Relaxed structures: Pnnm NiSb2(101) on P-6m2 WC(10-10)

1 cell of NiSb2(101) on 5 of WC(10-10), with [010] along [1-21-6]; the film is strained by +1.8% and −0.4% in the plane and −0.3% along its normal. The learned potential PET-MAD placed the film on the substrate, for up to three pairs of terminations. DFT then relaxed up to 6 Å on each side of the interface, with the rest of the substrate held and the rest of the film rigid, and the same atoms of each slab alone.

The interface (25 C, 8 Ni, 16 Sb and 25 W atoms), relaxed in r2SCAN+rVV10:
74
Lattice="-5.6658 2.9049 0 -2.8329 -5.8098 0 0 0 36" pbc="T T F"
W -5.668 -2.905 6.572
W -2.835 -2.905 6.572
W -5.668 0 6.572
W -2.835 0 6.572
W -0.002 0 6.572
C -4.253 -4.358 7.298
C -7.086 -1.453 7.298
C -4.253 -1.453 7.298
C -1.42 -1.453 7.298
C -4.253 1.452 7.298
W -2.834 -4.357 9.003
W -5.667 -1.452 9.003
W -2.834 -1.452 9.003
W -5.667 1.452 9.003
W -2.834 1.452 9.003
C -7.087 -2.905 9.859
C -4.254 -2.905 9.859
C -1.421 -2.905 9.859
C -4.254 0 9.859
C -1.421 0 9.859
W -5.666 -2.905 11.533
W -2.833 -2.905 11.533
W -5.666 0 11.533
W -2.833 0 11.533
W 0 0 11.533
C -4.249 -4.357 12.371
C -7.082 -1.452 12.371
C -4.249 -1.452 12.371
C -1.416 -1.452 12.371
C -4.249 1.452 12.371
W -2.832 -4.366 14.044
W -2.832 -1.454 14.048
W -2.833 1.453 14.04
W -5.665 -1.452 14.054
W -5.669 1.448 14.059
C -7.086 -2.91 14.873
C -4.239 -2.908 14.875
C -7.079 -0.01 14.905
C -4.256 0 14.902
C -1.423 -0.001 14.882
W -5.671 -2.917 16.532
W -2.824 -0.003 16.55
W -2.818 -2.921 16.561
W -5.671 -0.019 16.622
W -5.665 2.902 16.573
C -4.261 -4.349 17.304
C -7.073 -1.536 17.326
C -4.189 -1.453 17.28
C -1.462 -1.468 17.301
C -4.27 1.486 17.283
Ni -2.82 -1.414 18.769
Ni -7.03 -3.015 18.853
Sb -4.407 -3.442 19.271
Sb -4.255 0.379 19.791
Sb -0.894 -0.458 20.222
Sb -6.646 -1.285 20.674
Sb -3.136 -2.448 22.188
Sb -3.035 1.117 22.365
Ni -5.655 -2.219 22.88
Ni -1.402 -0.751 22.879
Sb -2.473 -4.883 23.598
Sb -5.458 0.253 23.586
Sb -4.908 -2.719 25.318
Sb -2.3 -0.444 25.313
Ni -3.353 -4.603 26.065
Ni -4.713 -0.267 26.06
Sb -1.494 -2.928 26.49
Sb -4.54 2.255 26.488
Sb -4.37 -1.503 28.381
Sb -1.719 0.746 28.394
Ni -2.717 -3.432 28.535
Ni -4.228 0.97 28.532
Sb -6.892 -2.443 29.403
Sb -0.96 -1.849 29.425

The strained slab of Pnnm NiSb2(101) alone (8 Ni and 16 Sb atoms), relaxed in r2SCAN+rVV10:
24
Lattice="-5.6658 2.9049 0 -2.8329 -5.8098 0 0 0 23.04" pbc="T T F"
Sb -3.856 -3.838 6.459
Sb -3.609 -0.324 6.48
Ni -6.27 -3.736 7.245
Ni -2.103 -2.244 7.255
Sb -6.094 -1.254 7.525
Sb -5.944 2.321 7.524
Sb -3.204 -2.455 9.414
Sb -2.972 1.065 9.411
Ni -5.649 -2.243 9.977
Ni -1.355 -0.815 9.979
Sb -2.425 -4.945 10.645
Sb -5.422 0.206 10.641
Sb -4.9 -2.837 12.376
Sb -2.293 -0.561 12.37
Ni -3.346 -4.72 13.122
Ni -4.705 -0.384 13.118
Sb -1.486 -3.045 13.547
Sb -4.532 2.138 13.545
Sb -4.363 -1.621 15.439
Sb -1.712 0.628 15.452
Ni -2.71 -3.55 15.592
Ni -4.221 0.852 15.59
Sb -6.885 -2.56 16.46
Sb -6.618 0.939 16.483
